Relaxed structures from a DFT study of these cases:
- an O vacancy with added H near the interface of amorphous Al2O3 on bixbyite In2O3(001)
- an O vacancy near the interface of amorphous Al2O3 on bixbyite In2O3(001)

They can include metastable forms and reference structures, such as a clean host or a free molecule. Learned potentials proposed many of the starting structures, and made any amorphous part.

A periodic cell (Al44HIn48O137, charge +3), relaxed in r2SCAN:
230
Lattice="10.1571 0 0 0 10.1571 0 0 0 26.5713" pbc="T T T"
O 6.492 4.085 0.11
O 1.732 4.156 0.083
O 3.849 9.5 0.269
In 2.668 7.827 0.956
In 0.205 9.891 1.041
In 7.849 2.707 1.115
In 0.011 4.99 1.104
In 7.598 7.792 1.132
In 5.293 0.556 1.198
In 5.361 5.461 1.268
In 2.77 2.726 1.353
O 9.312 1.281 2.064
O 1.236 6.414 2.051
O 6.303 9.108 2.111
O 4.215 4.032 2.221
O 4.005 6.802 2.315
O 9.086 8.677 2.416
O 1.709 9.184 2.386
O 8.735 4.138 2.474
O 6.816 6.355 2.516
O 3.711 1.278 2.561
O 6.505 1.734 2.587
O 1.376 3.655 2.656
In 7.827 0.125 3.315
In 2.687 5.243 3.331
In 0.483 7.746 3.615
In 9.993 2.664 3.681
In 5.539 7.75 3.671
In 4.952 2.645 3.783
In 2.683 0.111 4.008
In 7.793 5.212 4.064
O 8.765 1.244 4.847
O 1.37 1.675 4.803
O 6.47 3.65 4.825
O 1.728 6.343 4.844
O 9.124 6.788 4.768
O 4.014 8.683 4.761
O 6.809 9.163 4.836
O 3.677 4.106 4.894
O 9.221 4.004 5.243
O 6.324 6.408 5.231
O 1.264 9.069 5.187
O 4.119 1.293 5.274
In 0.174 0.452 6.2
In 2.702 2.658 6.214
In 7.806 2.659 6.227
In 5.24 4.861 6.24
In 0.174 5.543 6.207
In 2.685 7.735 6.213
In 7.775 7.739 6.195
In 5.245 9.919 6.212
O 6.365 1.313 7.156
O 1.286 3.997 7.188
O 4.11 6.388 7.208
O 9.216 9.063 7.16
O 8.744 6.31 7.529
O 1.75 1.209 7.569
O 9.144 1.666 7.617
O 6.807 4.07 7.559
O 1.365 6.757 7.633
O 6.431 8.694 7.62
O 3.666 9.144 7.553
O 4.041 3.605 7.653
In 7.789 0.103 8.363
In 2.707 5.177 8.416
In 0.544 2.622 8.737
In 5.576 2.635 8.741
In 9.977 7.724 8.733
In 4.887 7.721 8.751
In 2.692 0.079 9.11
In 7.771 5.192 9.072
O 9.141 3.612 9.778
O 6.42 6.738 9.834
O 6.802 1.194 9.893
O 4.048 1.672 9.946
O 1.363 8.643 9.911
O 8.758 9.161 9.928
O 1.789 4.03 9.97
O 3.663 6.262 10.011
O 6.324 3.977 10.325
O 9.218 6.378 10.301
O 4.098 9.046 10.335
O 1.296 1.272 10.358
In 7.824 2.604 11.166
In 0.192 4.824 11.211
In 7.754 7.743 11.209
In 5.244 0.425 11.275
In 5.233 5.504 11.319
In 2.708 7.684 11.334
In 0.171 9.882 11.293
In 2.728 2.586 11.358
O 6.321 9.042 12.221
O 9.215 1.263 12.295
O 1.243 6.315 12.391
O 8.76 4.03 12.463
O 6.815 6.34 12.544
O 6.505 1.697 12.583
O 4.204 3.971 12.559
O 1.39 3.576 12.66
O 9.133 8.629 12.681
O 1.716 9.072 12.689
O 3.719 1.213 12.82
O 3.995 6.702 12.803
In 7.738 0.057 13.373
In 2.638 5.11 13.545
In 9.98 2.699 13.77
In 0.456 7.663 13.842
In 5.084 2.564 13.852
In 7.909 5.263 13.931
In 5.582 7.663 13.902
In 2.652 10.144 14.217
O 1.159 1.46 14.899
O 7.063 8.919 14.865
O 6.908 3.53 15.005
O 9.536 4.347 15.007
O 4.232 8.915 14.96
O 8.774 1.193 15.098
O 8.993 6.859 15.114
O 5.915 1.187 15.221
O 6.247 6.07 15.192
O 1.782 6.364 15.294
O 2.736 3.773 15.38
O 1.147 8.99 15.488
Al 7.357 1.985 15.786
Al 4.874 0.018 16.015
Al 0.04 0.344 15.973
Al 8.095 8.178 16.013
O 3.421 1.012 16.101
Al 2.179 2.221 16.318
Al 6.427 4.741 16.266
Al 9.64 5.49 16.35
Al 2.305 5.076 16.468
Al 1.634 7.639 16.73
O 9.155 9.328 16.916
O 5.168 3.934 17.032
O 0.756 4.529 17.224
O 0.779 1.334 17.334
O 8.027 4.995 17.309
O 0.036 6.963 17.31
O 7.214 7.639 17.417
O 7.453 1.996 17.544
O 2.79 6.354 17.602
O 5.597 9.844 17.555
O 2.643 3.107 18.003
O 1.501 8.845 18.188
Al 4.378 3.329 18.386
Al 9.757 8.307 18.418
Al 7.718 6.322 18.469
Al 6.469 0.808 18.649
Al 5.915 8.293 18.592
Al 1.007 0.367 18.753
Al 1.277 4.001 18.803
Al 8.118 2.993 18.869
O 4.185 8.056 19.041
O 5.024 1.891 19.308
O 6.247 6.603 19.336
O 9.86 3.293 19.447
Al 3.348 6.339 19.355
O 4.328 4.678 19.517
O 9.731 9.763 19.548
O 8.919 7.075 19.555
O 6.854 9.468 19.593
O 2.529 0.476 19.666
O 6.947 3.982 19.687
Al 2.764 8.86 19.654
O 7.632 1.569 19.953
O 1.956 4.999 20.074
O 2.069 7.41 20.307
H 9.834 3.389 20.424
Al 5.915 5.363 20.535
Al 8.253 9.978 20.644
Al 3.915 1.182 20.672
Al 6.403 2.632 20.906
O 4.27 6.305 21.166
Al 3.611 4.346 21.255
Al 8.523 6.869 21.316
O 3.023 2.59 21.352
Al 1.628 6.235 21.612
O 3.623 9.457 21.597
O 5.446 1.278 21.69
O 5.365 4.006 21.709
O 7.248 5.735 21.723
O 7.885 8.474 21.81
O 9.137 0.634 21.995
O 10.025 6.157 21.99
O 7.577 2.949 22.204
Al 3.981 7.713 22.202
O 0.064 3.4 22.501
O 2.397 4.746 22.522
Al 1.801 2.897 22.692
O 1.477 0.98 22.79
Al 8.962 2.2 22.826
O 2.385 7.384 22.867
Al 6.792 4.354 23.059
Al 2.897 10.146 23.106
Al 0.042 0.035 23.311
Al 6.905 8.389 23.338
Al 5.643 1.272 23.45
Al 9.932 5.034 23.394
O 5.179 7.837 23.493
O 0.081 8.57 23.908
O 6.829 10.123 23.929
O 4.037 0.938 24.038
O 6.03 2.823 24.148
O 8.374 4.712 24.104
O 6.055 5.495 24.163
O 9.29 1.267 24.406
O 1.795 3.187 24.44
O 7.908 7.443 24.421
Al 1.724 7.74 24.549
O 0.863 5.864 24.556
O 2.423 9.407 24.591
Al 4.809 6.455 24.949
Al 2.355 4.908 25.124
Al 7.888 0.463 25.299
Al 7.454 5.848 25.254
O 4.107 4.666 25.439
Al 9.406 7.86 25.386
O 3.086 6.834 25.457
Al 5.243 3.305 25.632
Al 3.19 0.516 25.689
Al 0.802 2.717 25.821
O 8.638 9.299 26.228
O 6.017 6.804 26.301
O 0.857 8.119 26.287
O 6.894 1.256 26.449
O 4.191 2.021 26.413
O 1.577 1.235 26.497
O 9.469 3.3 26.466
O 8.775 6.409 26.508

A periodic cell (Al44HIn48O137, charge +3), relaxed in r2SCAN:
230
Lattice="10.1571 0 0 0 10.1571 0 0 0 26.5713" pbc="T T T"
O 8.819 6.382 0.002
O 6.626 4.157 0.117
O 3.856 9.398 0.268
In 0.051 4.879 1.006
In 2.633 7.827 1.026
In 0.213 9.919 1.034
In 2.782 2.786 1.069
In 7.829 2.701 1.197
In 5.255 5.452 1.185
In 7.617 7.77 1.206
In 5.255 0.519 1.254
O 1.221 6.364 1.976
O 9.312 1.273 2.09
O 6.304 9.106 2.142
O 4.162 4.015 2.199
O 3.97 6.796 2.317
O 1.357 3.657 2.387
O 9.088 8.694 2.439
O 1.678 9.193 2.39
O 3.621 1.326 2.484
O 8.755 4.159 2.488
O 6.737 6.326 2.5
O 6.465 1.736 2.619
In 7.82 0.144 3.347
In 2.642 5.224 3.292
In 9.996 2.721 3.646
In 0.461 7.76 3.615
In 5.501 7.757 3.678
In 4.884 2.686 3.752
In 2.643 0.188 3.984
In 7.762 5.245 4.05
O 3.979 8.744 4.726
O 8.744 1.315 4.844
O 1.349 1.778 4.776
O 6.414 3.698 4.807
O 1.695 6.384 4.795
O 9.083 6.838 4.769
O 6.771 9.209 4.845
O 3.622 4.159 4.878
O 9.206 4.061 5.229
O 6.307 6.459 5.233
O 1.228 9.148 5.165
O 4.072 1.354 5.251
In 0.137 0.534 6.199
In 2.672 2.736 6.226
In 7.765 2.732 6.213
In 5.203 4.926 6.232
In 0.132 5.618 6.207
In 2.649 7.813 6.188
In 7.74 7.808 6.206
In 5.209 9.992 6.198
O 9.168 9.155 7.147
O 6.315 1.398 7.16
O 1.256 4.091 7.19
O 4.075 6.476 7.178
O 1.697 1.314 7.55
O 6.788 4.161 7.548
O 8.717 6.394 7.549
O 3.619 9.242 7.524
O 9.1 1.767 7.622
O 1.318 6.858 7.604
O 6.39 8.778 7.615
O 4.011 3.701 7.653
In 7.729 0.21 8.373
In 2.669 5.291 8.415
In 0.48 2.753 8.739
In 4.839 7.835 8.738
In 9.935 7.828 8.737
In 5.559 2.744 8.759
In 2.666 0.215 9.087
In 7.753 5.284 9.088
O 6.384 6.857 9.85
O 6.772 1.323 9.937
O 3.998 1.797 9.926
O 9.104 3.717 9.853
O 1.309 8.801 9.872
O 8.693 9.256 9.895
O 1.713 4.185 9.974
O 3.617 6.426 9.971
O 1.249 1.434 10.328
O 6.34 4.109 10.308
O 9.178 6.497 10.35
O 4.074 9.204 10.31
In 7.67 7.854 11.236
In 0.076 10.087 11.223
In 5.173 0.601 11.315
In 2.68 2.756 11.339
In 7.762 2.754 11.259
In 0.149 4.934 11.274
In 5.216 5.639 11.288
In 2.678 7.871 11.289
O 6.239 9.187 12.236
O 9.156 1.425 12.347
O 4.13 4.103 12.26
O 1.254 6.463 12.391
O 8.764 4.162 12.603
O 9.002 8.875 12.57
O 1.647 9.277 12.609
O 6.403 1.878 12.664
O 6.749 6.416 12.671
O 3.994 6.914 12.737
O 3.618 1.375 12.842
O 1.365 3.722 12.753
In 7.619 0.195 13.433
In 2.726 5.322 13.477
In 0.304 7.877 13.607
In 4.89 2.804 13.899
In 9.998 2.766 13.857
In 5.514 7.832 13.89
In 7.925 5.34 14.095
In 2.578 0.126 14.234
O 9.036 6.977 14.821
O 3.685 4.234 14.949
O 6.985 8.966 14.908
O 1.074 1.471 15.048
O 4.167 9.1 14.951
O 8.656 1.215 15.138
O 6.679 3.7 15.091
O 5.797 1.324 15.268
O 9.306 4.138 15.336
O 1.021 8.978 15.321
O 2.326 6.434 15.629
O 6.479 6.39 15.563
Al 7.263 2.118 15.77
Al 7.907 7.884 15.906
Al 10.042 0.262 15.966
Al 4.809 0.131 16.091
O 3.334 1.122 16.3
Al 6.243 4.843 16.384
Al 3.003 4.964 16.453
Al 1.294 7.583 16.472
O 1.488 3.912 16.557
Al 1.925 2.115 16.71
Al 10.011 4.761 16.803
O 9.13 9.077 16.778
O 4.783 4.298 17.221
O 10.155 6.552 17.252
O 0.583 1.113 17.459
O 7.358 2.054 17.536
O 7.732 4.734 17.489
O 5.682 9.759 17.546
O 7.551 7.544 17.701
O 1.466 8.623 17.97
O 2.603 5.501 18.204
Al 9.369 8.02 18.285
O 2.608 2.774 18.447
O 9.938 3.919 18.541
Al 6.556 0.795 18.65
Al 4.318 3.22 18.558
Al 6.016 8.227 18.617
Al 8.192 3.205 18.667
Al 7.686 6.013 18.691
Al 0.934 0.069 18.788
O 4.244 7.784 18.786
Al 1.594 4.169 18.932
Al 2.755 8.569 19.196
O 5.082 1.749 19.278
O 6.213 6.511 19.45
Al 3.631 6.158 19.539
O 9.656 9.434 19.508
O 2.553 0.121 19.613
O 8.97 6.756 19.68
O 6.832 9.45 19.666
O 7.117 4.011 19.847
O 4.402 4.459 19.826
O 7.812 1.565 19.913
O 2.209 7.27 20.219
Al 4.058 0.953 20.652
O 2.001 4.729 20.705
Al 5.971 5.293 20.744
Al 8.3 9.893 20.671
H 0.115 3.549 20.942
Al 6.691 2.591 21.004
O 0.338 2.678 21.292
O 4.396 6.279 21.289
O 3.189 2.327 21.428
Al 8.567 6.739 21.432
Al 1.544 6.293 21.526
Al 3.748 4.092 21.589
O 5.668 1.231 21.7
O 3.787 9.472 21.703
O 7.963 8.382 21.824
O 5.53 3.903 21.9
O 7.257 5.718 21.924
O 9.188 0.477 22.09
O 10.048 5.949 22.138
Al 4.005 7.725 22.227
O 7.829 2.982 22.327
Al 1.771 2.723 22.493
Al 9.292 2.184 22.631
O 2.396 7.214 22.798
O 1.485 0.956 22.973
Al 2.987 0.035 23.103
O 2.793 4.13 23.208
Al 6.857 4.293 23.233
Al 7.019 8.38 23.356
Al 0.061 10.085 23.435
Al 5.726 1.243 23.476
O 5.271 7.879 23.488
O 0.328 3.235 23.686
Al 9.955 5.021 23.723
O 0.133 8.446 23.932
O 6.901 10.087 23.984
O 4.096 0.954 24.064
O 6.126 2.775 24.229
O 8.347 4.754 24.277
O 5.959 5.418 24.317
O 7.923 7.397 24.486
Al 1.783 7.641 24.533
O 2.588 9.253 24.487
O 9.403 1.141 24.564
O 0.98 5.892 24.659
Al 4.995 6.752 24.907
Al 2.633 4.901 24.989
O 3.256 6.703 25.261
Al 7.914 0.425 25.378
Al 7.413 5.783 25.431
Al 9.447 7.795 25.447
Al 0.457 2.468 25.496
Al 3.22 0.404 25.668
Al 5.358 3.235 25.736
O 1.685 3.745 26.009
O 4.118 4.48 25.957
O 1.539 1.12 26.247
O 6.071 6.901 26.349
O 0.954 8.093 26.267
O 8.68 9.242 26.279
O 4.273 1.875 26.404
O 6.911 1.237 26.509
O 9.42 3.215 26.512

A periodic cell (Al44HIn48O137, charge +3), relaxed in r2SCAN:
230
Lattice="10.1571 0 0 0 10.1571 0 0 0 26.5713" pbc="T T T"
O 1.728 4.138 0.111
O 6.513 4.078 0.106
O 3.805 9.479 0.207
In 2.653 7.814 0.986
In 7.85 2.679 1.11
In 0.002 4.965 1.143
In 0.182 9.876 1.084
In 5.272 0.528 1.18
In 7.584 7.767 1.168
In 5.356 5.435 1.306
In 2.756 2.713 1.398
O 9.297 1.276 2.075
O 1.22 6.412 2.067
O 6.275 9.097 2.106
O 4.203 4.013 2.234
O 3.993 6.791 2.328
O 9.064 8.676 2.435
O 1.699 9.183 2.395
O 8.707 4.123 2.481
O 6.797 6.347 2.542
O 3.705 1.25 2.555
O 6.481 1.726 2.56
O 1.352 3.663 2.668
In 7.801 0.136 3.331
In 2.668 5.253 3.358
In 0.468 7.754 3.642
In 9.965 2.678 3.709
In 5.513 7.759 3.696
In 4.947 2.643 3.796
In 2.658 0.13 4.033
In 7.78 5.225 4.088
O 1.352 1.7 4.807
O 6.451 3.667 4.82
O 9.098 6.814 4.777
O 3.988 8.709 4.758
O 6.777 9.188 4.834
O 8.734 1.27 4.855
O 3.664 4.121 4.893
O 1.708 6.369 4.853
O 6.311 6.433 5.24
O 1.231 9.101 5.193
O 4.093 1.323 5.276
O 9.204 4.033 5.253
In 0.147 0.49 6.225
In 2.68 2.699 6.233
In 7.777 2.695 6.246
In 0.147 5.584 6.229
In 2.659 7.775 6.228
In 7.751 7.78 6.214
In 5.222 9.96 6.226
In 5.216 4.896 6.252
O 6.333 1.36 7.172
O 1.263 4.044 7.187
O 4.088 6.438 7.187
O 9.177 9.115 7.166
O 6.794 4.123 7.548
O 8.724 6.357 7.535
O 3.632 9.204 7.539
O 1.712 1.27 7.566
O 9.114 1.72 7.63
O 1.329 6.813 7.635
O 6.404 8.747 7.615
O 4.021 3.659 7.659
In 7.748 0.164 8.399
In 2.68 5.239 8.425
In 0.497 2.696 8.755
In 5.563 2.699 8.768
In 4.855 7.792 8.75
In 9.948 7.785 8.751
In 2.671 0.161 9.105
In 7.76 5.248 9.08
O 9.106 3.662 9.843
O 6.41 6.825 9.821
O 6.781 1.275 9.936
O 4.011 1.735 9.918
O 1.326 8.749 9.887
O 8.723 9.219 9.926
O 1.721 4.121 9.961
O 3.629 6.375 9.96
O 1.25 1.359 10.347
O 6.352 4.063 10.292
O 9.187 6.441 10.309
O 4.083 9.149 10.317
In 7.724 7.805 11.243
In 5.188 0.536 11.316
In 2.687 2.682 11.325
In 7.766 2.71 11.254
In 0.137 4.885 11.252
In 5.242 5.604 11.264
In 2.68 7.813 11.294
In 0.118 9.991 11.29
O 4.155 4.038 12.215
O 6.277 9.134 12.224
O 1.22 6.427 12.33
O 9.166 1.362 12.351
O 6.418 1.82 12.645
O 8.746 4.121 12.6
O 6.803 6.389 12.576
O 9.086 8.762 12.646
O 1.338 3.651 12.685
O 4.015 6.851 12.689
O 1.673 9.185 12.671
O 3.63 1.302 12.827
In 2.705 5.249 13.349
In 7.666 0.133 13.402
In 9.984 2.731 13.83
In 0.404 7.746 13.782
In 4.901 2.741 13.868
In 5.525 7.764 13.88
In 7.89 5.343 14.067
In 2.592 0.074 14.247
O 3.494 4.027 14.854
O 8.955 6.968 14.922
O 6.983 8.981 14.894
O 4.165 9.011 14.976
O 1.104 1.508 15.058
O 6.749 3.598 15.079
O 8.709 1.144 15.178
O 5.816 1.262 15.223
O 6.118 6.157 15.203
O 2.114 6.337 15.234
O 9.398 4.181 15.272
O 1.115 8.948 15.459
Al 7.279 2.021 15.759
Al 8.021 8.1 15.944
Al 10.127 0.232 16.031
Al 4.819 0.092 16.052
O 3.37 1.109 16.22
Al 6.169 4.805 16.25
Al 3.053 5.057 16.237
Al 2.003 2.114 16.625
Al 1.703 7.444 16.641
Al 10.042 4.881 16.7
O 1.556 4.054 16.79
O 9.155 9.102 16.939
O 4.698 4.271 17.035
O 0.142 6.569 17.262
O 7.11 7.549 17.348
O 7.612 4.856 17.406
O 0.706 1.133 17.472
O 7.352 2.056 17.535
O 2.887 6.268 17.581
O 5.571 9.851 17.578
O 1.471 8.615 18.092
O 2.666 2.727 18.416
Al 4.338 3.32 18.442
O 9.794 3.883 18.368
Al 7.651 6.3 18.427
Al 9.864 8.07 18.358
Al 8.071 3.403 18.475
Al 6.564 0.777 18.645
Al 5.899 8.256 18.554
Al 1.401 3.96 18.705
Al 1.107 0.062 18.768
O 4.22 7.964 19.1
O 5.12 1.921 19.262
Al 3.313 6.286 19.322
O 6.284 6.585 19.425
O 8.935 6.942 19.49
O 6.904 9.357 19.513
O 4.358 4.655 19.587
O 9.819 9.543 19.603
O 2.596 0.316 19.762
O 7.024 3.901 19.776
O 7.691 1.395 20.012
O 1.928 4.998 20.008
Al 3.021 8.783 20.029
O 2.107 7.358 20.358
Al 3.927 1.361 20.518
Al 5.988 5.299 20.581
Al 8.268 9.838 20.556
Al 6.556 2.517 20.895
Al 3.723 4.354 21.341
O 4.336 6.194 21.315
Al 8.54 6.791 21.274
H 0.053 0.637 21.432
O 3.052 2.634 21.357
Al 1.619 6.166 21.608
O 5.372 1.226 21.651
O 5.457 3.916 21.742
O 3.693 9.203 21.7
O 7.302 5.658 21.785
O 7.905 8.414 21.789
O 9.392 0.541 21.944
O 10.03 6.104 22.007
O 7.582 2.714 22.355
Al 4.021 7.535 22.377
O 2.408 4.718 22.521
O 0.095 3.353 22.645
O 1.576 0.986 22.712
Al 1.847 2.921 22.708
Al 9.07 2.094 22.884
O 2.376 7.296 22.94
Al 6.789 4.253 23.109
Al 3.001 10.121 23.052
Al 6.957 8.33 23.345
Al 5.689 1.237 23.409
Al 9.894 5 23.422
O 5.221 7.793 23.622
Al 0.457 10.098 23.744
O 0.031 8.426 23.937
O 6.919 10.102 23.863
O 4.141 0.736 24.093
O 5.938 2.788 24.163
O 8.353 4.643 24.152
O 6.032 5.419 24.204
O 9.399 1.143 24.439
O 1.916 3.114 24.483
O 7.887 7.367 24.467
O 2.132 9.553 24.509
O 0.864 5.781 24.594
Al 1.668 7.641 24.579
Al 4.836 6.44 25.015
Al 2.372 4.873 25.167
Al 7.909 0.396 25.299
Al 7.432 5.763 25.309
Al 9.375 7.78 25.433
O 4.107 4.684 25.547
O 3.095 6.859 25.47
Al 3.169 0.552 25.695
Al 5.231 3.301 25.66
Al 0.832 2.724 25.846
O 8.639 9.247 26.25
O 0.855 8.081 26.297
O 6.903 1.22 26.42
O 4.167 2.015 26.418
O 6.028 6.773 26.353
O 1.559 1.219 26.512
O 9.476 3.271 26.46
O 8.768 6.358 26.552

A periodic cell (Al44HIn48O137, charge +3), relaxed in r2SCAN:
230
Lattice="10.1571 0 0 0 10.1571 0 0 0 26.5713" pbc="T T T"
O 1.724 4.138 0.105
O 6.506 4.084 0.113
O 3.844 9.482 0.274
In 2.659 7.816 0.965
In 0.2 9.881 1.044
In 7.857 2.697 1.109
In 0.002 4.984 1.095
In 7.591 7.782 1.145
In 5.29 0.544 1.199
In 5.348 5.446 1.27
In 2.765 2.707 1.362
O 9.312 1.272 2.069
O 1.23 6.4 2.059
O 6.297 9.1 2.121
O 4.212 4.015 2.229
O 3.998 6.79 2.325
O 9.081 8.67 2.428
O 1.704 9.175 2.395
O 8.738 4.128 2.474
O 6.805 6.342 2.522
O 3.713 1.263 2.569
O 6.507 1.727 2.586
O 1.383 3.639 2.674
In 7.825 0.121 3.318
In 2.682 5.232 3.335
In 0.482 7.739 3.618
In 9.992 2.656 3.684
In 5.534 7.74 3.675
In 4.955 2.637 3.784
In 2.682 0.104 4.014
In 7.795 5.206 4.062
O 1.371 1.669 4.812
O 6.472 3.645 4.827
O 9.124 6.782 4.772
O 4.016 8.68 4.768
O 6.809 9.159 4.841
O 8.765 1.239 4.852
O 3.681 4.103 4.9
O 1.73 6.339 4.851
O 9.224 4.001 5.246
O 6.328 6.405 5.236
O 1.264 9.064 5.195
O 4.12 1.291 5.28
In 0.176 0.45 6.203
In 2.706 2.658 6.215
In 7.809 2.658 6.227
In 5.243 4.859 6.239
In 0.176 5.542 6.209
In 2.687 7.733 6.215
In 7.778 7.738 6.195
In 5.249 9.918 6.212
O 6.368 1.314 7.16
O 1.291 3.998 7.194
O 4.114 6.388 7.208
O 9.219 9.063 7.166
O 8.752 6.314 7.532
O 1.755 1.212 7.575
O 9.15 1.668 7.622
O 6.813 4.072 7.559
O 1.369 6.759 7.64
O 6.437 8.696 7.623
O 3.669 9.145 7.558
O 4.045 3.605 7.659
In 7.794 0.104 8.363
In 2.713 5.18 8.417
In 0.552 2.625 8.738
In 5.585 2.639 8.74
In 4.891 7.725 8.747
In 9.984 7.729 8.735
In 2.7 0.087 9.111
In 7.78 5.197 9.068
O 9.153 3.617 9.779
O 6.429 6.749 9.832
O 6.814 1.199 9.895
O 1.367 8.657 9.918
O 8.767 9.172 9.936
O 4.058 1.678 9.953
O 1.797 4.037 9.978
O 3.668 6.272 10.007
O 6.342 3.982 10.319
O 9.224 6.386 10.302
O 4.106 9.057 10.338
O 1.303 1.281 10.367
In 7.84 2.61 11.163
In 0.198 4.831 11.211
In 7.764 7.753 11.211
In 5.255 0.433 11.275
In 5.251 5.515 11.301
In 2.713 7.703 11.326
In 0.175 9.894 11.3
In 2.74 2.597 11.359
O 6.33 9.052 12.228
O 9.232 1.273 12.327
O 1.25 6.334 12.375
O 4.229 3.981 12.532
O 8.766 4.038 12.461
O 6.826 6.35 12.54
O 6.52 1.702 12.572
O 1.407 3.584 12.676
O 9.139 8.643 12.694
O 1.721 9.091 12.708
O 3.725 1.238 12.841
O 4.01 6.723 12.78
In 7.737 0.067 13.39
In 2.67 5.146 13.498
In 5.123 2.588 13.843
In 9.986 2.719 13.784
In 7.914 5.276 13.93
In 0.467 7.673 13.85
In 5.586 7.666 13.896
In 2.661 0.007 14.229
O 7.051 8.924 14.881
O 1.176 1.551 15.025
O 6.931 3.524 15.011
O 9.555 4.381 14.983
O 4.233 8.92 14.953
O 8.792 1.203 15.123
O 8.998 6.88 15.111
O 5.951 1.18 15.2
O 6.225 6.057 15.171
O 2.862 3.885 15.332
O 1.816 6.457 15.261
O 1.154 9.056 15.509
Al 7.364 1.986 15.827
Al 4.918 0.006 15.996
Al 0.021 0.33 15.984
Al 8.083 8.173 16.026
O 3.477 1.045 16.064
Al 2.355 2.354 16.214
Al 6.436 4.743 16.265
Al 9.649 5.503 16.347
Al 2.348 5.176 16.419
Al 1.643 7.691 16.755
O 9.145 9.315 16.927
O 5.193 3.905 17.034
O 0.836 4.571 17.14
O 8.028 5.042 17.245
O 0.056 6.972 17.308
O 7.205 7.634 17.429
O 0.642 1.275 17.468
O 7.446 1.951 17.583
O 2.823 6.415 17.58
O 5.582 9.823 17.559
H 0.125 2.062 17.903
O 2.642 3.063 17.94
O 1.489 8.86 18.227
Al 4.374 3.309 18.377
Al 9.738 8.275 18.438
Al 7.703 6.293 18.464
Al 5.898 8.265 18.604
Al 6.451 0.78 18.669
Al 1.223 3.968 18.76
Al 0.976 0.298 18.91
Al 8.185 2.896 18.951
O 9.928 2.993 19.021
O 4.181 8.042 19.081
O 5.005 1.871 19.308
O 6.229 6.56 19.322
Al 3.312 6.32 19.354
O 4.313 4.652 19.507
O 8.905 7.029 19.558
O 6.823 9.432 19.61
O 9.689 9.691 19.61
O 2.52 0.465 19.73
O 6.989 3.942 19.696
Al 2.806 8.849 19.769
O 7.603 1.508 20.007
O 1.926 4.987 20.013
O 2.044 7.388 20.32
Al 5.917 5.322 20.527
Al 3.914 1.208 20.682
Al 8.209 9.936 20.689
Al 6.412 2.612 20.932
O 4.253 6.264 21.173
Al 3.604 4.334 21.251
Al 8.504 6.833 21.325
O 3.016 2.587 21.368
Al 1.594 6.202 21.611
O 3.604 9.387 21.602
O 5.428 1.257 21.703
O 5.359 3.978 21.7
O 7.223 5.711 21.733
O 7.855 8.437 21.826
O 9.129 0.595 22.019
O 10.001 6.137 22.017
O 7.562 2.917 22.248
Al 3.968 7.652 22.232
O 2.371 4.73 22.493
Al 1.797 2.895 22.715
O 0.065 3.385 22.653
O 1.477 0.955 22.795
Al 8.972 2.176 22.823
O 2.363 7.344 22.881
Al 6.777 4.341 23.078
Al 2.89 10.108 23.111
Al 0.043 0.01 23.333
Al 9.904 5.019 23.43
Al 6.885 8.371 23.36
Al 5.634 1.259 23.464
O 5.158 7.822 23.521
O 0.063 8.538 23.922
O 6.82 10.109 23.938
O 4.037 0.887 24.047
O 8.337 4.721 24.13
O 5.987 2.819 24.157
O 6.02 5.483 24.174
O 9.293 1.236 24.422
O 7.882 7.433 24.449
O 1.891 3.155 24.473
O 0.86 5.828 24.586
Al 1.703 7.713 24.559
O 2.398 9.383 24.6
Al 4.798 6.456 24.976
Al 2.364 4.893 25.164
Al 7.886 0.447 25.304
Al 7.425 5.833 25.277
Al 9.387 7.845 25.402
O 4.113 4.672 25.526
O 3.071 6.821 25.47
Al 3.182 0.494 25.691
Al 5.239 3.295 25.657
Al 0.816 2.7 25.81
O 8.626 9.285 26.246
O 6.008 6.802 26.32
O 0.841 8.101 26.303
O 6.89 1.25 26.449
O 4.188 2.002 26.424
O 1.574 1.216 26.507
O 9.477 3.284 26.454
O 8.762 6.396 26.524
